Relaxed structures from a DFT study of the aqueous half-reaction [Co(HO2)(H2O2)(O2)(H2O)3] + e⁻ ⇌ [Co(HO2)3(H2O)3]⁻; ligand, in any protonation state: peroxide

They can include metastable forms and fragments. Learned potentials proposed many of the starting structures.

A dissolved species (1 Co, 9 H and 9 O atoms, singlet), relaxed in B3LYP-D4 in a continuum of water:
19
pbc="F F F"
Co 0.077 0.181 0.22
O 0.709 0.293 -2.442
O 1.126 0.832 -1.172
O -2.541 -0.065 -0.51
O -1.41 0.799 -0.724
O -0.172 -1.523 -0.478
O 1.046 -2.032 -1.043
O -1.085 -0.313 1.769
O 0.354 1.976 1.093
O 1.691 -0.511 1.173
H -0.255 0.477 -2.429
H -2.31 -0.862 -1.027
H 1.129 -1.479 -1.853
H -0.838 -1.17 2.154
H -1.962 -0.452 1.353
H 0.394 2.685 0.428
H -0.381 2.214 1.684
H 2.4 0.15 1.242
H 2.026 -1.199 0.562

A dissolved species (1 Co, 9 H and 9 O atoms, singlet), relaxed in B3LYP-D4 in a continuum of water:
19
pbc="F F F"
Co -0.02 -0.137 0.015
O 2.338 0.702 1.133
O 1.69 0.599 -0.148
O -1.906 1.516 1.135
O -0.5 1.218 1.211
O -0.624 0.901 -1.417
O 0.117 0.624 -2.62
O 0.618 -1.276 1.534
O 0.476 -1.609 -1.249
O -1.837 -0.961 0.21
H 2.03 1.56 1.478
H -1.963 2.184 0.427
H 0.876 1.234 -2.569
H 1.382 -0.756 1.868
H -0.025 -1.304 2.263
H 1.356 -1.971 -1.05
H 0.573 -1.116 -2.094
H -2.365 -0.193 0.522
H -2.216 -1.214 -0.648

A dissolved species (1 Co, 9 H and 9 O atoms, singlet), relaxed in B3LYP-D4 in a continuum of water:
19
pbc="F F F"
Co -0.338 -0.034 0.025
O 2.292 0.328 -0.678
O 1.022 1.009 -0.716
O -0.804 -0.756 -2.599
O -1.337 0.079 -1.555
O -1.229 1.531 0.542
O -0.455 2.283 1.495
O 0.535 -0.14 1.816
O 0.565 -1.716 -0.539
O -1.838 -1.142 0.79
H 1.471 -0.398 1.808
H -2.286 -0.653 1.501
H 1.498 -1.428 -0.635
H 0.159 2.792 0.935
H 2.702 0.651 0.144
H -0.19 -0.164 -3.071
H -2.505 -1.23 0.086
H 0.5 0.796 2.113
H 0.238 -1.806 -1.463

A dissolved species (1 Co, 9 H and 9 O atoms, singlet), relaxed in B3LYP-D4 in a continuum of water:
19
pbc="F F F"
Co -0.36 -0.063 -0.074
O 2.22 0.868 -0.153
O 0.966 0.998 -0.851
O -0.284 -0.844 -2.697
O -1.169 -0.206 -1.757
O -1.469 1.428 0.161
O -1.12 2.19 1.332
O 0.463 0.103 1.728
O 0.634 -1.765 -0.385
O -1.84 -1.189 0.716
H 1.389 0.348 1.515
H -1.582 -1.582 1.567
H 1.562 -1.762 -0.099
H -0.549 2.897 0.978
H 2.691 0.176 -0.652
H 0.334 -0.129 -2.939
H -2.575 -0.586 0.926
H 0.046 0.933 2.052
H 0.644 -1.816 -1.367

A dissolved species (1 Co, 9 H and 9 O atoms, singlet), relaxed in B3LYP-D4 in a continuum of water:
19
pbc="F F F"
Co 0.059 0.186 -0.208
O 2.764 0.681 -0.188
O 1.6 0.889 -1.014
O -0.901 -1.021 -2.493
O -0.765 0.282 -1.889
O -0.475 1.964 0.053
O -1.741 2.061 0.743
O 0.92 0.124 1.59
O 0.739 -1.661 -0.541
O -1.63 -0.554 0.558
H 1.85 0.349 1.352
H -1.484 -1.042 1.386
H 0.247 -1.893 -1.363
H -1.479 2.272 1.658
H 3.122 -0.166 -0.511
H -1.795 -1.302 -2.226
H -2.093 0.278 0.814
H 0.605 0.854 2.149
H 0.457 -2.302 0.132

A dissolved species (1 Co, 9 H and 9 O atoms, singlet), relaxed in B3LYP-D4 in a continuum of water:
19
pbc="F F F"
Co 0.025 0.248 -0.22
O 2.686 0.939 0.014
O 1.601 0.968 -0.937
O -0.689 -0.972 -2.589
O -0.673 0.326 -1.959
O -0.565 2.016 -0.019
O -1.763 2.093 0.782
O 0.742 0.284 1.645
O 0.753 -1.594 -0.487
O -1.707 -0.505 0.434
H 0.768 -0.589 2.072
H -1.616 -1.082 1.211
H 0.405 -2.249 0.141
H -1.424 2.272 1.678
H 3.16 0.117 -0.21
H -1.592 -1.295 -2.419
H -2.148 0.316 0.756
H 1.681 0.528 1.469
H 0.358 -1.82 -1.362

A dissolved species (1 Co, 9 H and 9 O atoms, singlet), relaxed in B3LYP-D4 in a continuum of water:
19
pbc="F F F"
Co 0.243 0.079 -0.041
O -1.228 2.292 0.845
O -1.24 1.283 -0.194
O -2.037 -1.16 0.726
O -0.69 -0.947 1.198
O 1.758 -1.064 0.062
O 1.538 -2.32 -0.616
O 1.031 1.125 1.401
O 1.277 1.221 -1.331
O -0.506 -0.949 -1.505
H -1.898 1.973 1.476
H -2.353 -0.24 0.595
H 1.198 -2.902 0.087
H 1.08 0.613 2.227
H 0.327 1.807 1.542
H 0.733 1.517 -2.08
H 2.001 0.698 -1.718
H 0.113 -1.721 -1.526
H -1.347 -1.305 -1.149

A dissolved species (1 Co, 9 H and 9 O atoms, singlet), relaxed in B3LYP-D4 in a continuum of water:
19
pbc="F F F"
Co 0.305 0.052 0.205
O -1.263 2.283 -0.379
O -1.088 1.274 0.64
O -1.915 -1.387 0.858
O -0.55 -1.21 1.279
O 1.77 -1.12 -0.108
O 1.417 -2.202 -0.998
O 1.292 0.709 1.768
O 1.202 1.472 -0.88
O -0.626 -0.603 -1.357
H -1.904 1.879 -0.992
H -2.335 -0.543 1.116
H 1.115 -2.905 -0.394
H 1.383 0.027 2.456
H 0.752 1.413 2.172
H 0.454 2.09 -1.05
H 1.49 1.147 -1.749
H -0.058 -1.373 -1.61
H -1.441 -1.002 -0.977

A dissolved species (1 Co, 9 H and 9 O atoms, quintet), relaxed in B3LYP-D4 in a continuum of water:
19
pbc="F F F"
Co 0.143 0.228 0.213
O 1.488 2.783 0.471
O 0.373 2.183 0.85
O -2.37 -1.188 0.521
O -1.825 0.165 0.525
O -1.964 1.23 -1.799
O -0.524 1.103 -1.822
O 2.149 0.456 -0.511
O -0.016 -1.746 -0.647
O 0.799 -0.618 2.049
H -2.403 -1.409 1.468
H -2.146 0.796 -0.898
H -0.379 0.421 -2.504
H 2.252 0.364 -1.471
H 2.204 1.434 -0.318
H 0.578 -2.416 -0.272
H -0.915 -1.961 -0.309
H 1.618 -0.245 2.416
H 0.937 -1.579 2.035

A dissolved species (1 Co, 7 H and 8 O atoms, quintet), relaxed in B3LYP-D4 in a continuum of water:
16
pbc="F F F"
Co 0.06 -0.307 0.311
O 1.088 -2.288 -1.554
O 0.542 -2.197 -0.358
O 1.515 0.905 2.362
O 1.616 0.644 0.926
O -0.248 0.488 -2.712
O 0.82 0.226 -1.78
O -1.757 0.191 -0.503
O -0.614 -0.769 2.255
H 1.323 1.859 2.396
H 0.065 1.297 -3.156
H 1.042 -0.751 -1.963
H -1.598 0.528 -1.411
H -2.311 0.845 -0.046
H -0.022 -0.169 2.758
H -1.522 -0.503 2.474

A dissolved species (1 Co, 9 H and 9 O atoms, quintet), relaxed in B3LYP-D4 in a continuum of water:
19
pbc="F F F"
Co 0.072 0.083 0.314
O -2.068 -2.076 0.683
O -2.054 -0.637 0.836
O -1.452 2.371 -0.713
O -0.849 1.963 0.388
O 0.606 0.798 -2.65
O -0.491 0.332 -1.835
O 0.373 -1.852 0.15
O 1.958 0.86 -0.274
O 0.414 0.178 2.429
H -2.177 -0.518 1.796
H 0.605 0.15 -3.377
H -1.002 1.199 -1.643
H -1.073 -2.203 0.424
H 0.693 -2.13 -0.72
H 2.72 0.299 -0.056
H 1.908 0.879 -1.252
H 0.965 0.921 2.725
H 0.852 -0.617 2.775

A dissolved species (1 Co, 9 H and 9 O atoms, quintet), relaxed in B3LYP-D4 in a continuum of water:
19
pbc="F F F"
Co 0.186 -0.181 0.169
O 0.76 -2.693 1.529
O 0.27 -2.25 0.385
O 0.384 2.361 -1.417
O 0.381 2.046 -0.008
O -1.934 0.189 -1.79
O -0.486 -0.027 -1.753
O -1.812 0.091 0.876
O 2.187 -0.239 -0.624
O 0.965 -0.172 2.141
H -0.415 2.502 0.324
H -2.252 -0.608 -2.246
H 0.029 1.474 -1.778
H -2.188 -0.659 1.363
H -2.261 0.106 -0.001
H 2.299 0.212 -1.476
H 2.529 -1.137 -0.759
H 1.006 -1.165 2.246
H 0.351 0.149 2.819

A dissolved species (1 Co, 9 H and 9 O atoms, quintet), relaxed in B3LYP-D4 in a continuum of water:
19
pbc="F F F"
Co 0.171 -0.248 0.228
O 2.52 -1.696 1.164
O 1.439 -1.888 0.428
O -1.192 1.233 -0.136
O -0.83 2.018 -1.316
O -2.431 -0.755 -1.165
O -1.158 -1.433 -1.109
O -1.109 -0.916 1.813
O 1.468 0.626 1.683
O 1.333 0.449 -1.445
H -2.147 0.147 -0.78
H -0.647 2.895 -0.937
H -0.848 -1.412 -2.034
H -2.005 -0.541 1.802
H -0.767 -0.739 2.704
H 1.935 1.415 1.365
H 2.139 -0.115 1.668
H 0.706 1.142 -1.756
H 1.424 -0.182 -2.177

A dissolved species (1 Co, 7 H and 8 O atoms, quintet), relaxed in B3LYP-D4 in a continuum of water:
16
pbc="F F F"
Co -0.3 0.256 0.219
O 1.402 0.781 2.306
O 0.61 -0.336 1.814
O -1.362 2.845 -0.289
O -1.277 1.979 0.706
O 1.623 -2.2 0.354
O 0.874 -1.551 -0.696
O 0.161 1.142 -1.589
O -1.931 -1.013 0.022
H 2.303 0.553 2.013
H 1.429 -1.558 1.107
H 1.574 -1.188 -1.27
H -0.102 0.701 -2.412
H -0.404 1.955 -1.489
H -2.781 -0.604 -0.208
H -1.819 -1.761 -0.588

A dissolved species (1 Co, 7 H and 8 O atoms, quintet), relaxed in B3LYP-D4 in a continuum of water:
16
pbc="F F F"
Co -0.31 0.242 0.159
O 1.598 0.881 2.014
O 0.765 -0.264 1.68
O -2.551 1.95 0.561
O -1.233 2.003 0.647
O 1.464 -2.335 0.327
O 0.485 -1.831 -0.608
O 0.452 0.933 -1.629
O -2.187 -0.607 0.03
H 2.452 0.656 1.603
H 1.441 -1.585 0.999
H 1.009 -1.714 -1.423
H 0.503 1.897 -1.732
H 1.293 0.578 -1.962
H -2.726 0.222 0.137
H -2.455 -1.026 -0.803

A dissolved species (1 Co, 7 H and 8 O atoms, quintet), relaxed in B3LYP-D4 in a continuum of water:
16
pbc="F F F"
Co -0.23 -0.229 -0.501
O 0.494 1.87 1.784
O 1.043 0.655 1.24
O 2.325 1.176 -0.87
O 1.341 0.606 -1.536
O -0.517 -1.933 -2.59
O -1.327 -0.918 -1.914
O 0.126 -1.913 0.669
O -1.56 1.24 0.164
H 0.589 1.725 2.743
H 1.743 0.995 0.58
H -0.218 -1.468 -3.391
H -0.52 -2.635 0.603
H 0.276 -1.767 1.617
H -1.137 1.674 0.937
H -2.426 0.922 0.465

A dissolved species (1 Co, 9 H and 9 O atoms, quintet), relaxed in B3LYP-D4 in a continuum of water:
19
pbc="F F F"
Co 0.106 0.069 0.294
O 0.689 -1.579 1.47
O 0.664 -2.762 0.884
O -0.464 1.157 2.837
O 0.388 1.408 1.67
O -0.093 -1.559 -1.17
O 0.95 -1.604 -2.165
O 2.049 0.38 -0.61
O -1.912 -0.299 1.075
O -0.761 1.317 -1.236
H -0.76 2.053 3.074
H 0.197 -2.285 -0.497
H 0.436 -1.585 -2.993
H 2.225 1.293 -0.887
H 2 -0.142 -1.436
H -2.61 0.166 0.588
H -1.773 0.223 1.898
H -0.124 1.636 -1.895
H -1.205 2.113 -0.902

A dissolved species (1 Co, 9 H and 9 O atoms, quintet), relaxed in B3LYP-D4 in a continuum of water:
19
pbc="F F F"
Co 0.124 -0.04 0.454
O 1.146 -1.559 1.493
O 1.166 -2.745 0.909
O -0.738 2.233 1.92
O 0.276 1.175 1.96
O -0.025 -1.728 -1.052
O 0.95 -1.647 -2.113
O 1.869 0.468 -0.681
O -1.841 -0.825 0.943
O -0.98 1.503 -0.662
H -0.224 3.026 2.151
H 0.436 -2.369 -0.389
H 0.382 -1.637 -2.906
H 1.831 -0.128 -1.46
H 1.868 1.37 -1.039
H -2.405 -0.975 0.167
H -2.342 -0.207 1.499
H -0.43 1.976 -1.306
H -1.062 2.109 0.11

A dissolved species (1 Co, 9 H and 9 O atoms, quintet), relaxed in B3LYP-D4 in a continuum of water:
19
pbc="F F F"
Co 0.095 0.268 0.198
O -0.291 1.801 1.544
O -0.113 3.025 1.076
O -0.337 -2.482 0.936
O -0.802 -1.142 1.278
O -2.043 0.592 -0.605
O -2.915 -0.361 0.044
O 2.095 -0.022 0.873
O 0.583 1.838 -1.134
O 0.413 -1.24 -1.323
H -1.15 -3.014 0.997
H -2.058 0.3 -1.535
H -2.223 -0.851 0.602
H 2.619 0.786 0.995
H 2.641 -0.605 0.321
H 1.515 1.899 -1.394
H 0.418 2.58 -0.485
H 1.33 -1.345 -1.623
H 0.222 -2.029 -0.766

A dissolved species (1 Co, 9 H and 9 O atoms, quintet), relaxed in B3LYP-D4 in a continuum of water:
19
pbc="F F F"
Co -0.101 -0.259 0.184
O -1.293 -1.673 1.149
O -1.4 -2.843 0.544
O 0.38 2.301 1.684
O -0.554 1.205 1.795
O 0.991 1.302 -0.584
O 0.213 2.071 -1.555
O -1.809 0.45 -0.897
O 0.262 -1.834 -1.182
O 1.637 -0.773 1.329
H 0.755 2.093 0.754
H -1.421 1.63 1.651
H 0.671 1.878 -2.391
H -2.195 -0.172 -1.534
H -1.358 1.148 -1.425
H 1.162 -2.195 -1.163
H -0.322 -2.508 -0.73
H 2.389 -0.166 1.235
H 1.993 -1.655 1.134
